Relaxed point defects in SnSi7 (I-42m)

Each is one defect in a periodic cell, named by the atoms that it adds and removes. Nearby atoms may have rearranged, and its site needn't be the most stable one. Unless it was free, the lattice is the bulk crystal's, which may come from another functional.

One Sn vacancy (Si42Sn5, charge +2), relaxed in r2SCAN+rVV10:
47
Lattice="2.7849 -8.3548 -5.5591 2.7849 8.3548 -5.5591 8.3548 -2.7849 5.5591" pbc="T T T"
Si 5.612 -2.738 -8.383
Si 8.32 -0.04 -8.365
Si 5.519 2.763 -8.367
Si 4.263 -4.218 -7.063
Si 6.86 -1.3 -6.997
Si 4.263 1.298 -7.012
Si 5.535 -5.587 -5.638
Sn 8.322 -2.831 -5.564
Si 5.546 -0.002 -5.553
Sn 2.789 2.789 -5.562
Sn 8.355 2.778 -5.552
Si 11.121 -0.022 -5.517
Si 5.589 5.577 -5.479
Si 4.222 -6.891 -4.175
Si 12.469 -4.23 -4.152
Si 6.825 -4.314 -4.08
Si 4.248 -1.316 -4.096
Si 9.792 -1.324 -4.103
Si 6.865 1.292 -4.112
Si 4.279 4.249 -4.095
Si 8.367 -5.576 -2.789
Si 5.561 -2.782 -2.777
Si 11.163 -2.754 -2.814
Si 2.775 0.015 -2.751
Si 8.337 -0.009 -2.787
Si 5.583 2.772 -2.788
Si 11.137 2.811 -2.747
Si 8.417 5.547 -2.725
Si 7.053 -7.069 -1.514
Si 4.063 -4.086 -1.505
Si 9.674 -4.087 -1.484
Si 7.056 -1.49 -1.457
Si 4.109 1.483 -1.468
Si 9.665 1.457 -1.484
Si 7.043 4.075 -1.468
Si 9.699 -9.668 -1.375
Si 1.534 -1.508 -1.428
Si 8.404 2.798 -0.054
Sn 11.135 -5.568 -0.011
Si 8.379 -2.778 -0.017
Sn 5.601 0.02 -0.003
Si 7.08 -4.081 1.444
Si 9.645 -7.034 1.452
Si 4.154 -1.465 1.493
Si 9.669 -1.485 1.455
Si 7.095 1.498 1.48
Si 8.385 -0.035 2.813

One Sn vacancy (Si42Sn5, charge -2, atomic moments summing to 0.8 μB), loosely relaxed in r2SCAN+rVV10:
47
Lattice="2.7849 -8.3548 -5.5591 2.7849 8.3548 -5.5591 8.3548 -2.7849 5.5591" pbc="T T T"
Si 5.562 -2.739 -8.355
Si 8.317 -0.008 -8.382
Si 4.279 -4.289 -7.04
Si 6.9 -1.326 -6.997
Si 4.262 1.318 -7.001
Si 5.574 -0.008 -5.568
Si 5.443 -5.706 -5.545
Sn 8.344 -2.83 -5.519
Sn 2.797 2.815 -5.537
Si 3.989 -7.168 -4.246
Si 12.726 -3.989 -4.224
Si 6.803 -4.356 -4.108
Si 4.256 -1.309 -4.108
Si 9.86 -1.313 -4.086
Si 6.872 1.305 -4.1
Si 4.293 4.312 -4.08
Si 2.787 -5.626 -2.833
Si 8.358 -5.596 -2.791
Si 5.556 -2.807 -2.787
Si 11.196 -2.801 -2.798
Si 2.747 -0.033 -2.764
Si 8.37 0.012 -2.776
Si 5.583 2.799 -2.762
Si 7.072 -7.118 -1.481
Si 4.032 -4.085 -1.478
Si 9.67 -4.091 -1.479
Si 7.052 -1.482 -1.465
Si 4.063 1.479 -1.471
Si 9.676 1.525 -1.453
Si 7.094 4.108 -1.454
Si 9.846 -9.837 -1.353
Si 1.301 -1.285 -1.339
Si 8.417 -8.446 -0.035
Sn 5.576 -5.574 -0.036
Sn 11.135 -5.606 -0.011
Si 8.362 -2.789 -0.015
Si 2.719 -2.709 -0.039
Sn 5.589 0.036 0.004
Si 8.486 2.916 0.026
Si 7.134 1.537 1.439
Si 9.633 -7.076 1.467
Si 7.051 -4.095 1.451
Si 4.093 -1.482 1.452
Si 9.658 -1.475 1.459
Si 8.393 -5.526 2.799
Si 5.614 -2.745 2.791
Si 8.332 -0.03 2.803

One Sn vacancy (Si42Sn5, charge -4), loosely relaxed in r2SCAN+rVV10:
47
Lattice="2.7849 -8.3548 -5.5591 2.7849 8.3548 -5.5591 8.3548 -2.7849 5.5591" pbc="T T T"
Si 5.522 -2.723 -8.435
Si 4.299 -4.273 -7.052
Si 6.881 -1.318 -7.061
Si 4.269 1.304 -7.059
Sn 8.351 -2.799 -5.561
Si 5.567 -0.017 -5.594
Si 5.47 -5.669 -5.538
Sn 2.794 2.774 -5.549
Si 3.927 -7.23 -4.485
Si 12.756 -3.963 -4.415
Si 6.828 -4.321 -4.126
Si 4.244 -1.286 -4.091
Si 9.864 -1.293 -4.105
Si 6.87 1.303 -4.119
Si 4.29 4.293 -4.099
Si 5.491 -8.315 -2.903
Si 2.829 -5.662 -2.915
Si 11.218 -2.835 -2.882
Si 8.35 -5.59 -2.787
Si 5.559 -2.802 -2.787
Si 8.365 0.007 -2.782
Si 5.582 2.789 -2.771
Si 2.718 -0.061 -2.688
Si 7.035 -7.107 -1.487
Si 4.04 -4.119 -1.489
Si 9.684 -4.077 -1.492
Si 4.071 1.482 -1.458
Si 7.106 4.092 -1.458
Si 7.053 -1.483 -1.449
Si 9.666 1.52 -1.445
Si 9.92 -9.873 -1.14
Si 1.258 -1.211 -1.108
Si 8.401 -8.394 -0.05
Si 2.752 -2.744 -0.052
Sn 5.599 -5.552 -0.017
Sn 11.136 -5.603 -0.005
Si 8.372 -2.796 0.003
Sn 5.563 0.008 0.035
Si 8.446 2.87 0.054
Si 9.616 -7.049 1.497
Si 7.067 -4.077 1.51
Si 4.089 -1.523 1.494
Si 9.653 -1.484 1.505
Si 7.116 1.495 1.465
Si 8.433 -5.483 2.886
Si 5.66 -2.699 2.87
Si 8.305 -0.054 2.871

One Sn vacancy (Si42Sn5, charge +1, atomic moments summing to 0.4 μB), loosely relaxed in r2SCAN+rVV10:
47
Lattice="2.7849 -8.3548 -5.5591 2.7849 8.3548 -5.5591 8.3548 -2.7849 5.5591" pbc="T T T"
Si 5.59 -2.711 -8.421
Si 8.304 -0.015 -8.392
Si 5.541 2.752 -8.387
Si 4.282 -4.205 -7.077
Si 6.854 -1.294 -7.02
Si 4.262 1.295 -7.033
Si 5.559 -5.551 -5.613
Sn 8.335 -2.805 -5.578
Si 5.536 -0.004 -5.554
Sn 2.791 2.782 -5.564
Si 11.125 -0.003 -5.517
Sn 8.356 2.777 -5.546
Si 5.594 5.562 -5.479
Si 4.183 -6.92 -4.281
Si 12.52 -4.167 -4.285
Si 6.848 -4.285 -4.1
Si 4.24 -1.315 -4.085
Si 9.802 -1.311 -4.107
Si 6.861 1.289 -4.111
Si 4.275 4.246 -4.089
Si 11.182 -2.77 -2.854
Si 8.365 -5.571 -2.791
Si 5.568 -2.78 -2.776
Si 8.336 -0.009 -2.782
Si 5.578 2.765 -2.778
Si 2.76 0.01 -2.726
Si 11.137 2.818 -2.722
Si 8.424 5.539 -2.694
Si 7.045 -7.065 -1.524
Si 4.068 -4.096 -1.511
Si 9.688 -4.08 -1.504
Si 4.103 1.485 -1.45
Si 9.649 1.46 -1.469
Si 7.047 4.053 -1.451
Si 1.49 -1.475 -1.364
Si 7.056 -1.491 -1.449
Si 9.738 -9.718 -1.304
Sn 11.135 -5.565 -0.016
Si 8.386 -2.786 -0.017
Sn 5.583 -0.002 0.014
Si 8.378 2.763 -0.004
Si 9.653 -7.023 1.466
Si 7.081 -4.083 1.452
Si 4.145 -1.484 1.514
Si 9.669 -1.488 1.463
Si 7.072 1.459 1.494
Si 8.385 -0.051 2.843

One Sn vacancy (Si42Sn5, charge -1, atomic moments summing to 1.2 μB), relaxed in r2SCAN+rVV10:
47
Lattice="2.7849 -8.3548 -5.5591 2.7849 8.3548 -5.5591 8.3548 -2.7849 5.5591" pbc="T T T"
Si 5.57 -2.735 -8.393
Si 4.281 -4.249 -7.05
Si 6.88 -1.308 -7.025
Si 4.265 1.306 -7.027
Si 5.508 -5.624 -5.58
Sn 8.343 -2.809 -5.556
Si 5.563 -0.008 -5.574
Si 11.163 -0.034 -5.564
Sn 2.793 2.792 -5.554
Si 4.098 -7.048 -4.284
Si 12.597 -4.108 -4.251
Si 6.833 -4.314 -4.109
Si 4.254 -1.303 -4.094
Si 9.838 -1.307 -4.101
Si 6.869 1.297 -4.109
Si 4.287 4.279 -4.093
Si 5.533 -8.354 -2.836
Si 2.786 -5.621 -2.845
Si 8.358 -5.583 -2.792
Si 5.562 -2.798 -2.784
Si 11.183 -2.793 -2.827
Si 8.353 -0.004 -2.783
Si 5.58 2.781 -2.776
Si 2.756 -0.013 -2.743
Si 7.057 -7.084 -1.487
Si 4.059 -4.102 -1.485
Si 9.675 -4.088 -1.482
Si 7.05 -1.487 -1.454
Si 4.086 1.481 -1.459
Si 9.659 1.492 -1.461
Si 7.07 4.087 -1.461
Si 9.786 -9.76 -1.314
Si 1.396 -1.367 -1.319
Sn 5.582 -5.57 -0.012
Sn 11.135 -5.589 -0.004
Si 2.773 -2.76 0.001
Si 8.368 -2.79 -0.01
Sn 5.579 0.011 0.016
Si 8.414 2.833 0.001
Si 9.637 -7.051 1.477
Si 7.067 -4.086 1.471
Si 4.108 -1.495 1.484
Si 9.657 -1.482 1.471
Si 7.1 1.498 1.465
Si 8.383 -5.529 2.83
Si 5.626 -2.763 2.831
Si 8.35 -0.031 2.824

One Sn vacancy (Si42Sn5, charge -3, atomic moments summing to 0.4 μB), loosely relaxed in r2SCAN+rVV10:
47
Lattice="2.7849 -8.3548 -5.5591 2.7849 8.3548 -5.5591 8.3548 -2.7849 5.5591" pbc="T T T"
Si 5.515 -2.728 -8.407
Si 4.273 1.302 -7.055
Si 4.302 -4.274 -7.032
Si 6.877 -1.317 -7.048
Sn 8.358 -2.791 -5.556
Si 5.563 -0.013 -5.585
Sn 2.804 2.793 -5.574
Si 5.503 -5.644 -5.521
Si 4.014 -7.14 -4.378
Si 12.703 -4.016 -4.361
Si 6.847 -4.308 -4.112
Si 4.252 -1.298 -4.091
Si 9.873 -1.31 -4.094
Si 6.867 1.299 -4.114
Si 4.271 4.299 -4.089
Si 5.511 -8.311 -2.854
Si 2.842 -5.639 -2.865
Si 11.212 -2.846 -2.853
Si 8.36 -5.591 -2.778
Si 5.561 -2.799 -2.78
Si 8.366 0.002 -2.786
Si 5.576 2.79 -2.774
Si 2.73 -0.031 -2.727
Si 7.078 -7.123 -1.475
Si 4.022 -4.072 -1.469
Si 9.682 -4.082 -1.478
Si 7.053 -1.482 -1.453
Si 4.069 1.489 -1.456
Si 9.652 1.517 -1.452
Si 7.087 4.077 -1.447
Si 9.913 -9.892 -1.273
Si 1.225 -1.205 -1.246
Si 8.448 -8.436 -0.014
Sn 5.58 -5.569 -0.029
Sn 11.137 -5.6 0.001
Si 8.364 -2.795 -0.005
Si 2.7 -2.694 -0.02
Sn 5.56 0.003 0.025
Si 8.426 2.846 0.06
Si 9.65 -7.062 1.504
Si 7.052 -4.096 1.469
Si 4.076 -1.497 1.496
Si 9.669 -1.476 1.461
Si 7.094 1.484 1.463
Si 8.394 -5.511 2.839
Si 5.629 -2.752 2.834
Si 8.347 -0.047 2.835

One Si vacancy (Si41Sn6, charge +2), relaxed in r2SCAN+rVV10:
47
Lattice="2.7849 -8.3548 -5.5591 2.7849 8.3548 -5.5591 8.3548 -2.7849 5.5591" pbc="T T T"
Si 5.602 -2.787 -8.352
Si 8.325 -0.164 -8.372
Si 5.395 2.76 -8.376
Si 4.214 -4.274 -7.089
Si 6.831 -1.329 -6.995
Si 4.22 1.262 -7.022
Si 5.444 -5.69 -5.67
Si 11.082 -0.018 -5.577
Sn 8.339 2.765 -5.579
Sn 8.298 -2.884 -5.544
Si 5.528 -0.014 -5.546
Si 5.601 5.552 -5.542
Sn 3.382 -7.773 -5.046
Si 6.723 -4.401 -4.115
Si 12.598 -4.119 -4.127
Si 4.222 -1.355 -4.126
Si 9.785 -1.329 -4.123
Si 6.862 1.281 -4.115
Si 4.297 4.252 -4.1
Si 8.334 -5.606 -2.835
Si 5.53 -2.822 -2.804
Si 11.122 -2.786 -2.81
Si 2.77 -0.014 -2.805
Si 8.335 -0.009 -2.793
Si 5.595 2.774 -2.785
Si 8.46 5.551 -2.679
Si 6.988 -7.08 -1.57
Si 4.038 -4.159 -1.541
Si 9.622 -4.112 -1.52
Si 7.034 -1.512 -1.495
Si 4.087 1.448 -1.511
Si 9.66 1.488 -1.49
Si 7.067 4.079 -1.46
Si 9.781 -9.642 -1.342
Si 1.507 -1.37 -1.319
Sn 11.096 -5.589 -0.05
Si 8.353 -2.792 -0.049
Sn 5.597 0.012 -0.031
Sn 11.132 0.033 -0.001
Si 8.46 2.859 -0.008
Si 9.575 -7.011 1.432
Si 7.068 -4.089 1.427
Si 9.656 -1.505 1.419
Si 7.098 1.526 1.411
Si 4.182 -1.526 1.465
Si 8.35 -0.02 2.732
Si 8.359 -5.477 2.866

One Si vacancy (Si41Sn6, charge -2), relaxed in r2SCAN+rVV10:
47
Lattice="2.7849 -8.3548 -5.5591 2.7849 8.3548 -5.5591 8.3548 -2.7849 5.5591" pbc="T T T"
Si 8.228 -0.121 -8.503
Si 5.449 2.643 -8.5
Si 5.565 -2.757 -8.361
Si 4.264 -4.272 -7.098
Si 6.885 -1.353 -7.003
Si 4.21 1.296 -7.002
Si 5.39 -5.761 -5.696
Si 5.56 -0.023 -5.596
Si 11.079 -0.018 -5.581
Sn 8.278 -2.895 -5.522
Sn 2.775 2.794 -5.529
Sn 3.468 -7.669 -4.967
Si 4.238 -1.343 -4.161
Si 6.712 -4.452 -4.149
Si 12.645 -4.04 -4.137
Si 9.796 -1.351 -4.099
Si 6.876 1.287 -4.136
Si 4.293 4.299 -4.109
Si 8.286 -5.645 -2.817
Si 5.512 -2.863 -2.83
Si 11.116 -2.819 -2.772
Si 2.795 -0.025 -2.816
Si 8.345 -0.004 -2.779
Si 5.62 2.803 -2.812
Si 6.954 -7.175 -1.57
Si 3.996 -4.2 -1.564
Si 9.602 -4.141 -1.49
Si 7.016 -1.526 -1.491
Si 4.107 1.493 -1.542
Si 7.094 4.109 -1.452
Si 9.666 1.517 -1.444
Si 9.837 -9.648 -1.272
Si 1.499 -1.301 -1.284
Sn 5.572 -5.596 -0.069
Sn 11.091 -5.645 -0.032
Si 2.838 -2.8 -0.039
Si 8.341 -2.803 -0.023
Sn 5.57 0.016 -0.031
Si 8.467 2.907 0.018
Si 7.091 1.54 1.409
Si 9.549 -7.036 1.498
Si 7.048 -4.092 1.466
Si 4.159 -1.536 1.491
Si 9.628 -1.488 1.455
Si 8.314 0.011 2.756
Si 8.384 -5.467 2.865
Si 5.686 -2.742 2.87

One Si vacancy (Si41Sn6, charge -4), loosely relaxed in r2SCAN+rVV10:
47
Lattice="2.7849 -8.3548 -5.5591 2.7849 8.3548 -5.5591 8.3548 -2.7849 5.5591" pbc="T T T"
Si 5.527 -2.742 -8.394
Si 4.287 -4.281 -7.078
Si 6.898 -1.326 -7.05
Si 4.237 1.311 -7.041
Si 5.433 -5.717 -5.63
Si 5.565 -0.021 -5.62
Sn 8.314 -2.835 -5.543
Sn 3.466 -7.668 -4.95
Si 6.77 -4.396 -4.173
Si 12.58 -4.088 -4.231
Si 4.245 -1.32 -4.152
Si 9.838 -1.311 -4.104
Si 6.873 1.289 -4.141
Si 4.268 4.285 -4.111
Si 5.496 -8.388 -2.932
Si 2.743 -5.671 -2.931
Si 8.294 -5.637 -2.81
Si 5.524 -2.853 -2.828
Si 11.145 -2.828 -2.815
Si 2.774 -0.044 -2.784
Si 8.347 -0.003 -2.789
Si 5.596 2.785 -2.807
Si 7.003 -7.173 -1.516
Si 3.993 -4.163 -1.53
Si 9.626 -4.12 -1.501
Si 7.023 -1.521 -1.492
Si 4.082 1.498 -1.511
Si 7.085 4.09 -1.456
Si 9.65 1.514 -1.445
Si 9.807 -9.728 -1.274
Si 1.431 -1.325 -1.288
Sn 5.579 -5.589 -0.07
Si 8.351 -8.362 -0.011
Sn 11.104 -5.631 -0.031
Si 2.798 -2.794 -0.041
Si 8.342 -2.807 -0.023
Sn 5.522 -0.035 -0.026
Sn 11.124 -0.016 0.007
Si 8.396 2.837 0.046
Si 7.049 1.466 1.423
Si 9.591 -7.035 1.521
Si 7.043 -4.093 1.471
Si 4.109 -1.548 1.501
Si 9.628 -1.495 1.472
Si 8.388 -5.488 2.846
Si 5.649 -2.745 2.839
Si 8.302 -0.021 2.793

One Si vacancy (Si41Sn6, charge +1, atomic moments summing to 0.4 μB), relaxed in r2SCAN+rVV10:
47
Lattice="2.7849 -8.3548 -5.5591 2.7849 8.3548 -5.5591 8.3548 -2.7849 5.5591" pbc="T T T"
Si 5.581 -2.775 -8.357
Si 8.292 -0.15 -8.39
Si 5.412 2.713 -8.398
Si 4.242 -4.273 -7.095
Si 6.844 -1.344 -6.992
Si 4.213 1.263 -7.01
Si 5.406 -5.734 -5.673
Si 11.082 -0.021 -5.57
Sn 8.347 2.763 -5.587
Sn 8.293 -2.893 -5.532
Si 5.533 -0.024 -5.547
Sn 3.414 -7.727 -5.015
Si 6.715 -4.423 -4.141
Si 12.62 -4.086 -4.14
Si 4.223 -1.36 -4.128
Si 9.789 -1.343 -4.115
Si 6.868 1.283 -4.121
Si 4.294 4.271 -4.101
Si 8.317 -5.615 -2.832
Si 5.528 -2.841 -2.813
Si 11.121 -2.806 -2.796
Si 2.778 -0.01 -2.808
Si 8.339 -0.009 -2.788
Si 5.604 2.784 -2.796
Si 6.986 -7.106 -1.57
Si 4.029 -4.169 -1.549
Si 9.614 -4.122 -1.511
Si 7.028 -1.518 -1.497
Si 4.093 1.475 -1.527
Si 9.659 1.5 -1.478
Si 7.075 4.089 -1.46
Si 9.796 -9.637 -1.337
Si 1.508 -1.351 -1.32
Sn 11.1 -5.608 -0.05
Si 2.819 -2.8 0.006
Si 8.349 -2.795 -0.041
Sn 5.589 0.022 -0.039
Sn 11.134 0.034 0.007
Si 8.462 2.876 0.008
Si 9.581 -7.025 1.445
Si 7.061 -4.089 1.434
Si 9.651 -1.495 1.422
Si 7.092 1.531 1.41
Si 4.171 -1.516 1.463
Si 8.344 -0.004 2.737
Si 8.366 -5.476 2.866
Si 5.673 -2.783 2.878

One Si vacancy (Si41Sn6, charge -1, atomic moments summing to 0.4 μB), relaxed in r2SCAN+rVV10:
47
Lattice="2.7849 -8.3548 -5.5591 2.7849 8.3548 -5.5591 8.3548 -2.7849 5.5591" pbc="T T T"
Si 8.251 -0.132 -8.451
Si 5.437 2.663 -8.453
Si 5.565 -2.763 -8.36
Si 4.262 -4.273 -7.097
Si 6.872 -1.358 -6.994
Si 4.207 1.281 -6.996
Si 5.387 -5.764 -5.693
Si 5.55 -0.028 -5.575
Si 11.08 -0.026 -5.571
Sn 8.284 -2.898 -5.522
Sn 2.778 2.808 -5.537
Sn 3.459 -7.676 -4.965
Si 6.709 -4.449 -4.152
Si 12.647 -4.042 -4.137
Si 4.232 -1.353 -4.147
Si 9.794 -1.356 -4.098
Si 6.873 1.284 -4.129
Si 4.292 4.294 -4.104
Si 8.295 -5.636 -2.823
Si 5.52 -2.859 -2.826
Si 11.118 -2.823 -2.773
Si 2.79 -0.016 -2.817
Si 8.344 -0.005 -2.78
Si 5.617 2.799 -2.809
Si 6.971 -7.153 -1.566
Si 4.01 -4.186 -1.556
Si 9.602 -4.138 -1.494
Si 7.019 -1.523 -1.494
Si 4.104 1.492 -1.543
Si 9.662 1.513 -1.454
Si 7.088 4.103 -1.454
Si 9.816 -9.641 -1.312
Si 1.499 -1.322 -1.312
Sn 5.569 -5.596 -0.052
Sn 11.097 -5.634 -0.041
Si 2.826 -2.798 -0.024
Si 8.342 -2.8 -0.03
Sn 5.579 0.027 -0.038
Si 8.471 2.905 0.018
Si 9.636 -1.488 1.438
Si 7.093 1.541 1.408
Si 9.566 -7.036 1.476
Si 7.048 -4.091 1.451
Si 4.16 -1.522 1.471
Si 8.326 0.01 2.746
Si 8.374 -5.475 2.859
Si 5.673 -2.755 2.867

One Si vacancy (Si41Sn6, charge -3, atomic moments summing to 0.4 μB), relaxed in r2SCAN+rVV10:
47
Lattice="2.7849 -8.3548 -5.5591 2.7849 8.3548 -5.5591 8.3548 -2.7849 5.5591" pbc="T T T"
Si 8.255 -0.078 -8.495
Si 5.491 2.668 -8.491
Si 5.545 -2.749 -8.377
Si 4.274 -4.276 -7.088
Si 6.895 -1.343 -7.026
Si 4.226 1.304 -7.02
Si 5.412 -5.74 -5.668
Si 5.565 -0.024 -5.609
Si 11.107 -0.011 -5.576
Sn 8.293 -2.87 -5.528
Sn 3.471 -7.669 -4.962
Si 6.734 -4.428 -4.159
Si 12.612 -4.065 -4.183
Si 4.241 -1.33 -4.158
Si 9.816 -1.332 -4.103
Si 6.874 1.289 -4.14
Si 4.279 4.294 -4.11
Si 8.291 -5.64 -2.815
Si 5.518 -2.855 -2.829
Si 11.132 -2.822 -2.793
Si 2.782 -0.036 -2.801
Si 8.345 -0.004 -2.786
Si 5.606 2.793 -2.81
Si 6.978 -7.17 -1.543
Si 3.996 -4.18 -1.546
Si 9.614 -4.129 -1.496
Si 7.02 -1.522 -1.491
Si 4.096 1.49 -1.528
Si 7.087 4.1 -1.454
Si 9.659 1.513 -1.446
Si 9.824 -9.686 -1.271
Si 1.464 -1.317 -1.289
Sn 5.576 -5.59 -0.068
Sn 11.096 -5.637 -0.031
Si 2.819 -2.798 -0.04
Si 8.341 -2.806 -0.022
Sn 5.547 -0.011 -0.024
Sn 11.128 -0.005 0.02
Si 8.434 2.873 0.028
Si 7.073 1.506 1.413
Si 9.57 -7.034 1.51
Si 7.044 -4.092 1.47
Si 4.133 -1.544 1.498
Si 9.626 -1.491 1.463
Si 8.307 -0.003 2.774
Si 8.385 -5.478 2.855
Si 5.668 -2.744 2.858

One interstitial Sn atom (Si42Sn7, charge +2), relaxed in r2SCAN+rVV10:
49
Lattice="2.7849 -8.3548 -5.5591 2.7849 8.3548 -5.5591 8.3548 -2.7849 5.5591" pbc="T T T"
Si 5.568 -2.832 -8.458
Si 7.004 -1.445 -7.235
Si 4.145 1.409 -7.229
Si 4.296 -4.275 -7.083
Sn 5.596 -0.005 -5.744
Si 5.539 -5.549 -5.586
Sn 8.374 -2.815 -5.62
Si 4.245 -6.871 -4.162
Si 6.873 -4.268 -4.162
Si 12.429 -4.28 -4.155
Si 9.828 -1.295 -4.202
Si 4.27 4.229 -4.185
Si 4.126 -1.412 -4.095
Si 7.027 1.424 -4.097
Si 5.587 -8.335 -2.883
Si 2.765 -5.527 -2.899
Si 11.098 -2.789 -2.901
Si 8.357 -5.556 -2.848
Si 5.547 -2.852 -2.805
Si 2.687 -0.015 -2.776
Si 5.582 -0.005 -2.793
Si 8.446 -0.003 -2.803
Si 5.599 2.852 -2.8
Si 7.068 -7.065 -1.553
Si 9.651 -9.647 -1.509
Si 4.041 -4.108 -1.494
Si 9.638 -4.049 -1.536
Si 1.428 -1.499 -1.46
Si 7.063 -1.493 -1.481
Si 4.082 1.484 -1.482
Si 9.686 1.492 -1.476
Si 7.097 4.088 -1.468
Si 8.347 -8.34 -0.082
Sn 11.076 -5.61 -0.149
Sn 5.645 -5.516 -0.132
Si 2.768 -2.794 -0.054
Sn 11.126 -0.015 -0.054
Si 8.378 2.775 -0.058
Si 8.379 -2.82 -0.009
Sn 5.574 -0.001 0.107
Si 9.626 -7.026 1.37
Si 7.036 -4.08 1.429
Si 4.057 -1.524 1.428
Si 9.651 -1.475 1.419
Si 7.102 1.526 1.437
Si 8.346 -5.568 2.723
Si 5.565 -2.782 2.743
Si 8.36 -0.002 2.739
Sn 8.317 -2.777 5.52

One interstitial Sn atom (Si42Sn7, charge -2), loosely relaxed in r2SCAN+rVV10:
49
Lattice="2.7849 -8.3548 -5.5591 2.7849 8.3548 -5.5591 8.3548 -2.7849 5.5591" pbc="T T T"
Sn 6.451 -0.7 -10.075
Si 5.564 -2.849 -8.249
Si 6.909 -1.29 -6.996
Si 4.325 1.305 -6.971
Si 4.294 -4.353 -6.94
Si 5.56 5.56 -5.575
Si 5.622 -5.595 -5.516
Sn 2.834 -2.805 -5.53
Sn 8.379 -2.798 -5.522
Si 5.632 0.005 -5.533
Si 11.229 -0.031 -5.457
Sn 2.8 2.791 -5.539
Si 4.338 -1.307 -4.078
Si 6.918 1.331 -4.067
Si 4.272 4.282 -4.063
Si 6.918 -4.296 -4.047
Si 12.392 -4.288 -3.984
Si 9.866 -1.312 -4.05
Si 4.462 -6.755 -3.886
Si 5.616 -2.794 -2.753
Si 2.845 0.002 -2.799
Si 8.391 0.012 -2.755
Si 5.584 2.803 -2.768
Si 2.865 -5.56 -2.693
Si 8.417 -5.58 -2.727
Si 11.154 -2.761 -2.714
Si 5.733 -8.292 -2.588
Si 9.437 -9.433 -1.685
Si 1.586 -1.531 -1.569
Si 9.713 1.519 -1.45
Si 7.069 4.144 -1.486
Si 4.154 -4.065 -1.39
Si 9.687 -4.08 -1.402
Si 7.105 -1.49 -1.43
Si 4.126 1.496 -1.444
Si 7.204 -7.01 -1.266
Sn 10.272 4.967 -1.17
Si 8.381 -2.8 0.032
Sn 5.594 -0.004 0.018
Si 8.376 2.835 -0.028
Sn 5.653 -5.501 0.079
Si 3.947 -1.391 1.414
Si 9.786 -7.129 1.506
Si 9.68 -1.494 1.487
Si 7.094 1.504 1.466
Si 7.109 -4.001 1.589
Si 5.397 -2.673 2.625
Si 8.437 -5.629 2.712
Si 8.391 0.008 2.77

One interstitial Sn atom (Si42Sn7, charge -4), loosely relaxed in r2SCAN+rVV10:
49
Lattice="2.7849 -8.3548 -5.5591 2.7849 8.3548 -5.5591 8.3548 -2.7849 5.5591" pbc="T T T"
Sn 5.555 0 -11.043
Si 5.603 -2.808 -8.272
Si 8.315 0.043 -8.22
Si 4.289 1.302 -7
Si 6.861 -1.298 -6.933
Si 4.425 -4.311 -6.835
Sn 8.352 -2.795 -5.462
Si 5.541 -0.011 -5.52
Sn 2.798 2.78 -5.515
Sn 8.28 2.777 -5.494
Si 5.674 -5.637 -5.417
Si 4.2 -1.314 -4.121
Si 9.923 -1.293 -4.079
Si 4.303 4.346 -4.106
Si 4.263 -6.862 -4.014
Si 6.862 -4.259 -3.985
Si 12.453 -4.308 -4.013
Si 6.819 1.245 -3.975
Si 9.95 -6.763 -3.788
Si 2.695 -0.003 -2.871
Si 5.515 -2.692 -2.752
Si 8.366 -0.035 -2.757
Si 5.512 2.816 -2.774
Si 2.777 -5.52 -2.741
Si 8.352 -5.5 -2.661
Si 11.15 -2.815 -2.749
Si 11.099 2.767 -2.727
Si 8.258 5.508 -2.625
Si 7.75 -2.194 -2.043
Sn 5.572 -0.219 -1.571
Si 3.833 1.638 -1.63
Si 1.467 -1.441 -1.454
Si 9.671 -9.64 -1.443
Si 7.067 -7.019 -1.377
Si 4.087 -4.008 -1.421
Si 9.538 -3.921 -1.375
Si 9.617 1.454 -1.384
Si 6.987 3.996 -1.319
Sn 11.109 -5.54 -0.091
Si 8.404 -8.344 0.013
Si 2.809 -2.673 -0.004
Si 8.332 2.734 0.105
Si 8.167 -2.652 0.169
Sn 6.287 -0.621 0.953
Si 9.666 -7.007 1.482
Si 9.612 -1.452 1.49
Si 6.964 -4.086 1.577
Si 4.002 -1.471 1.641
Si 8.498 0.035 2.944

One interstitial Sn atom (Si42Sn7, charge +1, atomic moments summing to 0.3 μB), loosely relaxed in r2SCAN+rVV10:
49
Lattice="2.7849 -8.3548 -5.5591 2.7849 8.3548 -5.5591 8.3548 -2.7849 5.5591" pbc="T T T"
Si 5.571 -2.832 -8.457
Si 6.984 -1.422 -7.228
Si 4.158 1.408 -7.23
Si 4.278 -4.266 -7.082
Sn 5.579 -0.006 -5.714
Si 5.533 -5.535 -5.597
Sn 8.366 -2.79 -5.614
Si 4.255 -6.875 -4.166
Si 6.87 -4.259 -4.164
Si 12.425 -4.281 -4.15
Si 9.854 -1.283 -4.213
Si 4.279 4.226 -4.179
Si 4.106 -1.389 -4.069
Si 7.019 1.386 -4.068
Si 5.598 -8.342 -2.884
Si 2.775 -5.524 -2.906
Si 8.348 -5.547 -2.863
Si 11.097 -2.782 -2.902
Si 5.547 -2.841 -2.819
Si 2.666 0.003 -2.788
Si 8.478 -0.01 -2.806
Si 5.601 2.83 -2.799
Si 5.582 -0.067 -2.722
Si 7.078 -7.059 -1.556
Si 9.657 -9.653 -1.522
Si 4.059 -4.106 -1.5
Si 9.608 -4.021 -1.55
Si 1.433 -1.5 -1.466
Si 7.113 -1.51 -1.508
Si 4.062 1.481 -1.486
Si 9.707 1.485 -1.471
Si 7.079 4.093 -1.462
Sn 11.073 -5.569 -0.152
Si 8.363 -8.34 -0.099
Sn 5.634 -5.537 -0.112
Si 2.773 -2.801 -0.064
Si 8.376 2.774 -0.067
Si 8.361 -2.811 0.003
Sn 11.134 -0.028 -0.041
Sn 5.568 -0.013 0.091
Si 9.639 -7.026 1.357
Si 7.049 -4.09 1.437
Si 4.061 -1.537 1.428
Si 9.622 -1.459 1.421
Si 7.086 1.53 1.427
Si 8.357 -5.58 2.722
Si 5.567 -2.797 2.742
Si 8.344 0.01 2.726
Sn 8.32 -2.785 5.518
